Relaxed structures: P4/nmm SnO(001) on P-4m2 Ga2AsP(112) [zincblende (110)]

6 cells of SnO(001) on 2 of Ga2AsP(112), with [100] along [11-1]; the film is strained by +3.3% and −2.9% in the plane and +0.6% along its normal. The learned potential PET-MAD placed the film on the substrate, for up to three pairs of terminations. DFT then relaxed up to 6 Å on each side of the interface, with the rest of the substrate held and the rest of the film rigid, and the same atoms of each slab alone.

The interface (24 As, 48 Ga, 60 O, 24 P and 60 Sn atoms), relaxed in r2SCAN+rVV10:
216
Lattice="0 7.8446 0 -11.0655 0 0 0 0 60.48" pbc="T T F"
As -8.109 5.832 7.27
As -2.576 5.832 7.27
P -8.148 1.844 7.391
P -2.615 1.844 7.391
Ga -9.244 3.817 7.945
Ga -3.711 3.817 7.945
Ga -9.33 7.78 7.982
Ga -3.797 7.78 7.982
Ga -6.902 1.84 9.41
Ga -1.369 1.84 9.41
Ga -6.939 5.849 9.447
Ga -1.406 5.849 9.447
As -5.54 3.853 9.5
As -0.007 3.853 9.5
P -5.535 7.756 9.54
P -0.003 7.756 9.54
P -8.279 5.8 11.447
P -2.746 5.8 11.447
As -8.27 1.891 11.454
As -2.737 1.891 11.454
Ga -9.678 3.877 11.506
Ga -4.145 3.877 11.506
Ga -9.654 7.736 11.461
Ga -4.122 7.736 11.461
P -5.533 3.842 13.426
P 0 3.842 13.426
Ga -6.916 5.769 13.391
Ga -1.383 5.769 13.391
As -5.533 7.764 13.426
As 0 7.764 13.426
Ga -6.916 1.915 13.46
Ga -1.383 1.915 13.46
P -8.299 1.891 15.387
P -2.766 1.891 15.387
Ga -9.682 3.817 15.352
Ga -4.15 3.817 15.352
As -8.299 5.813 15.387
As -2.766 5.813 15.387
Ga -9.682 7.809 15.421
Ga -4.15 7.809 15.421
Ga -6.916 1.866 17.313
Ga -1.383 1.866 17.313
As -5.533 3.862 17.348
As 0 3.862 17.348
P -5.533 7.784 17.348
P 0 7.784 17.348
Ga -6.916 5.858 17.382
Ga -1.383 5.858 17.382
As -8.299 1.911 19.309
As -2.766 1.911 19.309
Ga -9.682 3.907 19.343
Ga -4.15 3.907 19.343
P -8.299 5.833 19.309
P -2.766 5.833 19.309
Ga -9.682 7.76 19.275
Ga -4.15 7.76 19.275
Ga -6.916 5.809 21.236
Ga -1.383 5.809 21.236
Ga -6.916 1.956 21.304
Ga -1.383 1.956 21.304
P -5.533 3.882 21.27
P 0 3.882 21.27
As -5.533 7.804 21.27
As 0 7.804 21.27
P -8.299 1.931 23.231
P -2.766 1.931 23.231
Ga -9.682 3.858 23.197
Ga -4.15 3.858 23.197
As -8.299 5.853 23.231
As -2.766 5.853 23.231
Ga -9.682 0.004 23.266
Ga -4.15 0.004 23.266
Ga -1.308 1.898 25.098
Ga -6.988 1.896 25.2
As -10.98 3.883 25.243
As -5.599 3.886 25.158
Ga -1.29 5.881 25.156
P -10.995 7.818 25.231
P -5.603 7.816 25.162
Ga -6.973 5.884 25.259
P -2.809 5.859 26.937
As -2.821 1.923 26.958
Ga -4.166 7.767 27.011
Ga -4.141 3.937 27.071
As -8.292 1.923 27.312
P -8.297 5.859 27.287
Ga -9.725 7.773 27.283
Ga -9.705 3.931 27.365
Ga -1.369 1.966 28.822
Ga -1.445 5.82 28.78
Ga -6.441 1.959 28.909
Ga -6.533 5.826 28.88
P -5.178 3.926 29.146
P -0.139 3.923 29.227
As -5.114 7.78 29.209
As -0.101 7.784 29.282
Sn -2.818 5.838 31.246
Sn -2.798 1.928 31.266
Sn -10.049 1.934 31.511
Sn -10.059 5.821 31.475
Sn -6.665 1.937 31.634
Sn -6.683 5.833 31.63
O -2.817 3.889 32.286
O -2.812 7.799 32.267
O -4.658 5.844 32.449
O -4.643 1.925 32.457
O -0.981 1.926 32.515
O -0.974 5.839 32.485
O -6.516 3.88 32.625
O -6.526 7.812 32.586
O -10.113 3.878 32.748
O -10.104 7.813 32.721
O -8.24 1.927 33.025
O -8.219 5.842 33.062
Sn -4.574 3.889 33.605
Sn -0.994 3.891 33.632
Sn -4.581 7.803 33.582
Sn -0.984 7.795 33.613
Sn -8.349 3.885 34.009
Sn -8.35 7.806 33.989
Sn -10.163 1.923 36.34
Sn -6.475 1.923 36.34
Sn -2.786 1.923 36.34
Sn -10.163 5.845 36.34
Sn -6.475 5.845 36.34
Sn -2.786 5.845 36.34
O -10.164 3.883 37.438
O -6.476 3.883 37.438
O -2.787 3.883 37.438
O -10.164 7.805 37.438
O -6.476 7.805 37.438
O -2.787 7.805 37.438
O -8.319 1.923 37.541
O -4.631 1.923 37.541
O -0.943 1.923 37.541
O -8.319 5.846 37.541
O -4.631 5.846 37.541
O -0.943 5.846 37.541
Sn -8.32 3.884 38.639
Sn -4.632 3.884 38.639
Sn -0.943 3.884 38.639
Sn -8.32 7.806 38.639
Sn -4.632 7.806 38.639
Sn -0.943 7.806 38.639
Sn -10.163 1.923 41.139
Sn -6.475 1.923 41.139
Sn -2.786 1.923 41.139
Sn -10.163 5.845 41.139
Sn -6.475 5.845 41.139
Sn -2.786 5.845 41.139
O -10.164 3.883 42.237
O -6.476 3.883 42.237
O -2.787 3.883 42.237
O -10.164 7.805 42.237
O -6.476 7.805 42.237
O -2.787 7.805 42.237
O -8.319 1.923 42.34
O -4.631 1.923 42.34
O -0.943 1.923 42.34
O -8.319 5.846 42.34
O -4.631 5.846 42.34
O -0.943 5.846 42.34
Sn -8.32 3.884 43.437
Sn -4.632 3.884 43.437
Sn -0.943 3.884 43.437
Sn -8.32 7.806 43.437
Sn -4.632 7.806 43.437
Sn -0.943 7.806 43.437
Sn -10.163 1.923 45.937
Sn -6.475 1.923 45.937
Sn -2.786 1.923 45.937
Sn -10.163 5.845 45.937
Sn -6.475 5.845 45.937
Sn -2.786 5.845 45.937
O -10.164 3.883 47.035
O -6.476 3.883 47.035
O -2.787 3.883 47.035
O -10.164 7.805 47.035
O -6.476 7.805 47.035
O -2.787 7.805 47.035
O -8.319 1.923 47.138
O -4.631 1.923 47.138
O -0.943 1.923 47.138
O -8.319 5.846 47.138
O -4.631 5.846 47.138
O -0.943 5.846 47.138
Sn -8.32 3.884 48.236
Sn -4.632 3.884 48.236
Sn -0.943 3.884 48.236
Sn -8.32 7.806 48.236
Sn -4.632 7.806 48.236
Sn -0.943 7.806 48.236
Sn -10.168 1.926 50.863
Sn -6.48 1.926 50.863
Sn -2.791 1.926 50.863
Sn -10.168 5.848 50.863
Sn -6.48 5.848 50.863
Sn -2.791 5.848 50.863
O -10.166 3.887 51.957
O -6.478 3.887 51.957
O -2.789 3.887 51.957
O -10.166 7.809 51.957
O -6.478 7.809 51.957
O -2.789 7.809 51.957
O -8.325 1.927 52.07
O -4.636 1.927 52.07
O -0.948 1.927 52.07
O -8.325 5.849 52.07
O -4.636 5.849 52.07
O -0.948 5.849 52.07
Sn -8.321 3.887 53.171
Sn -4.633 3.887 53.171
Sn -0.944 3.887 53.171
Sn -8.321 7.809 53.171
Sn -4.633 7.809 53.171
Sn -0.944 7.809 53.171

The strained slab of P4/nmm SnO(001) alone (60 O and 60 Sn atoms), relaxed in r2SCAN+rVV10:
120
Lattice="0 7.8446 0 -11.0655 0 0 0 0 35.84" pbc="T T F"
Sn -10.163 1.919 7.093
Sn -6.475 1.919 7.093
Sn -2.786 1.919 7.093
Sn -10.163 5.841 7.093
Sn -6.475 5.841 7.093
Sn -2.786 5.841 7.092
O -10.164 3.881 8.191
O -6.476 3.88 8.191
O -2.787 3.88 8.19
O -10.163 7.802 8.191
O -6.474 7.802 8.191
O -2.786 7.802 8.19
O -8.319 1.919 8.305
O -4.63 1.92 8.305
O -0.943 1.919 8.305
O -8.319 5.841 8.305
O -4.63 5.842 8.304
O -0.942 5.841 8.304
Sn -8.32 3.88 9.399
Sn -4.631 3.881 9.398
Sn -0.943 3.88 9.399
Sn -8.319 7.802 9.398
Sn -4.63 7.803 9.399
Sn -0.942 7.802 9.398
Sn -10.159 1.919 11.997
Sn -6.471 1.919 11.997
Sn -2.782 1.919 11.997
Sn -10.159 5.841 11.997
Sn -6.471 5.841 11.997
Sn -2.782 5.841 11.997
O -10.16 3.879 13.095
O -6.472 3.879 13.095
O -2.783 3.879 13.095
O -10.16 7.801 13.095
O -6.472 7.801 13.095
O -2.783 7.801 13.095
O -8.315 1.919 13.198
O -4.627 1.919 13.198
O -0.939 1.919 13.198
O -8.315 5.842 13.198
O -4.627 5.842 13.198
O -0.939 5.842 13.198
Sn -8.316 3.88 14.295
Sn -4.628 3.88 14.295
Sn -0.939 3.88 14.295
Sn -8.316 7.802 14.295
Sn -4.628 7.802 14.295
Sn -0.939 7.802 14.295
Sn -10.159 1.919 16.795
Sn -6.471 1.919 16.795
Sn -2.782 1.919 16.795
Sn -10.159 5.841 16.795
Sn -6.471 5.841 16.795
Sn -2.782 5.841 16.795
O -10.16 3.879 17.893
O -6.472 3.879 17.893
O -2.783 3.879 17.893
O -10.16 7.801 17.893
O -6.472 7.801 17.893
O -2.783 7.801 17.893
O -8.315 1.919 17.996
O -4.627 1.919 17.996
O -0.939 1.919 17.996
O -8.315 5.842 17.996
O -4.627 5.842 17.996
O -0.939 5.842 17.996
Sn -8.316 3.88 19.094
Sn -4.628 3.88 19.094
Sn -0.939 3.88 19.094
Sn -8.316 7.802 19.094
Sn -4.628 7.802 19.094
Sn -0.939 7.802 19.094
Sn -10.159 1.919 21.594
Sn -6.471 1.919 21.594
Sn -2.782 1.919 21.594
Sn -10.159 5.841 21.594
Sn -6.471 5.841 21.594
Sn -2.782 5.841 21.594
O -10.16 3.879 22.692
O -6.472 3.879 22.692
O -2.783 3.879 22.692
O -10.16 7.801 22.692
O -6.472 7.801 22.692
O -2.783 7.801 22.692
O -8.315 1.919 22.795
O -4.627 1.919 22.795
O -0.939 1.919 22.795
O -8.315 5.842 22.795
O -4.627 5.842 22.795
O -0.939 5.842 22.795
Sn -8.316 3.88 23.893
Sn -4.628 3.88 23.893
Sn -0.939 3.88 23.893
Sn -8.316 7.802 23.893
Sn -4.628 7.802 23.893
Sn -0.939 7.802 23.893
Sn -10.164 1.922 26.519
Sn -6.476 1.922 26.519
Sn -2.787 1.922 26.519
Sn -10.164 5.844 26.519
Sn -6.476 5.844 26.519
Sn -2.787 5.844 26.519
O -10.162 3.883 27.613
O -6.474 3.883 27.613
O -2.785 3.883 27.613
O -10.162 7.805 27.613
O -6.474 7.805 27.613
O -2.785 7.805 27.613
O -8.321 1.923 27.727
O -4.632 1.923 27.727
O -0.944 1.923 27.727
O -8.321 5.846 27.727
O -4.632 5.846 27.727
O -0.944 5.846 27.727
Sn -8.317 3.883 28.828
Sn -4.628 3.883 28.828
Sn -0.94 3.883 28.828
Sn -8.317 7.805 28.828
Sn -4.628 7.805 28.828
Sn -0.94 7.805 28.828
